Relaxed crystal structures

AgSbSe (C2/m), relaxed in r2SCAN+rVV10:
{"group": "C2/m", "cell": {"a": 7.567, "b": 4.462, "c": 8.926, "beta": 91.3}, "sites": [["Ag", "4i", 0.1854, 0, 0.0724], ["Sb", "4i", 0.1793, 0, 0.5881], ["Se", "4i", 0.421, 0, 0.8083]]}

AgBiTe (C2/m), relaxed in r2SCAN+rVV10:
{"group": "C2/m", "cell": {"a": 8.068, "b": 4.647, "c": 9.481, "beta": 89.63}, "sites": [["Ag", "4i", 0.1815, 0, 0.0552], ["Bi", "4i", 0.1747, 0, 0.5867], ["Te", "4i", 0.4245, 0, 0.8125]]}
